Relaxed crystal structures

RbAuH2 (I4/mcm), relaxed in r2SCAN+rVV10:
{"group": "I4/mcm", "cell": {"a": 6.325, "c": 7.458}, "sites": [["Rb", "4a", 0, 0, 0.25], ["Au", "4d", 0, 0.5, 0], ["H", "8h", 0.1842, 0.6842, 0]]}

Rb3AuPb4 (P-4m2), relaxed in r2SCAN+rVV10:
{"group": "P-4m2", "cell": {"a": 6.947, "c": 6.834}, "sites": [["Au", "1a", 0, 0, 0], ["Pb", "4j", 0.2367, 0, 0.3501], ["Rb", "2g", 0, 0.5, 0.1396], ["Rb", "1c", 0.5, 0.5, 0.5]]}

Rb3AuPb4 (Imm2), relaxed in r2SCAN+rVV10:
{"group": "Imm2", "cell": {"a": 6.967, "b": 13.598, "c": 6.837}, "sites": [["Au", "2a", 0, 0, 0], ["Pb", "4c", 0.2384, 0, 0.3513], ["Pb", "4d", 0, 0.1192, 0.6449], ["Rb", "2b", 0, 0.5, 0.3711], ["Rb", "4d", 0, 0.2448, 0.1223]]}

Rb3AuSn4 (Imm2), relaxed in r2SCAN+rVV10:
{"group": "Imm2", "cell": {"a": 6.979, "b": 13.539, "c": 6.579}, "sites": [["Au", "2a", 0, 0, 0], ["Sn", "4c", 0.2272, 0, 0.3519], ["Sn", "4d", 0, 0.114, 0.6429], ["Rb", "2b", 0, 0.5, 0.3699], ["Rb", "4d", 0, 0.2498, 0.1224]]}

Rb3AuPb4H2 (P-4m2), relaxed in r2SCAN+rVV10:
{"group": "P-4m2", "cell": {"a": 6.928, "c": 6.865}, "sites": [["Au", "1a", 0, 0, 0], ["Pb", "4j", 0.2368, 0, 0.3506], ["Rb", "2g", 0, 0.5, 0.1373], ["Rb", "1c", 0.5, 0.5, 0.5], ["H", "2f", 0.5, 0.5, 0.0544]]}

Rb3AuBi4 (P-4m2), relaxed in PBE:
{"group": "P-4m2", "cell": {"a": 6.844, "c": 7.058}, "sites": [["Rb", "1a", 0, 0, 0], ["Rb", "2g", 0, 0.5, 0.341], ["Au", "1c", 0.5, 0.5, 0.5], ["Bi", "4k", 0.233, 0.5, 0.835]]}

Rb2Au3Bi (R3m), relaxed in PBE:
{"group": "R3m", "cell": {"a": 7.032, "c": 14.69}, "sites": [["Au", "9b", 0.2038, -0.2038, 0], ["Bi", "3a", 0, 0, 0.0801], ["Rb", "3a", 0, 0, 0.8118], ["Rb", "3a", 0, 0, 0.5549]]}

Rb2Au3Sb (R3m), relaxed in PBE:
{"group": "R3m", "cell": {"a": 6.962, "c": 15.023}, "sites": [["Au", "9b", 0.2031, -0.2031, 0], ["Sb", "3a", 0, 0, 0.0645], ["Rb", "3a", 0, 0, 0.8063], ["Rb", "3a", 0, 0, 0.5516]]}

Rb2Au4Pb (F-43m), relaxed in PBE:
{"group": "F-43m", "cell": {"a": 10.14}, "sites": [["Pb", "4a", 0, 0, 0], ["Au", "16e", 0.1533, 0.1533, 0.1533], ["Rb", "4b", 0.5, 0.5, 0.5], ["Rb", "4d", 0.75, 0.75, 0.75]]}

Rb2Au3Bi (R3m), relaxed in r2SCAN+rVV10:
{"group": "R3m", "cell": {"a": 6.859, "c": 14.135}, "sites": [["Au", "9b", 0.2026, -0.2026, 0], ["Bi", "3a", 0, 0, 0.0881], ["Rb", "3a", 0, 0, 0.8093], ["Rb", "3a", 0, 0, 0.5572]]}

Rb3AuPb4H2 (Cm), relaxed in r2SCAN+rVV10:
{"group": "Cm", "cell": {"a": 15.832, "b": 6.916, "c": 6.852, "beta": 119.02}, "sites": [["Au", "2a", 0, 0, 0], ["Pb", "4b", 0.003, 0.2409, 0.3538], ["Pb", "2a", 0.1178, 0, 0.7775], ["Pb", "2a", 0.8845, 0, 0.5146], ["Rb", "2a", 0.5326, 0, 0.9016], ["Rb", "2a", 0.2487, 0, 0.3851], ["Rb", "2a", 0.7615, 0, 0.8598], ["H", "4b", 0.3488, 0.0545, -0.1215]]}
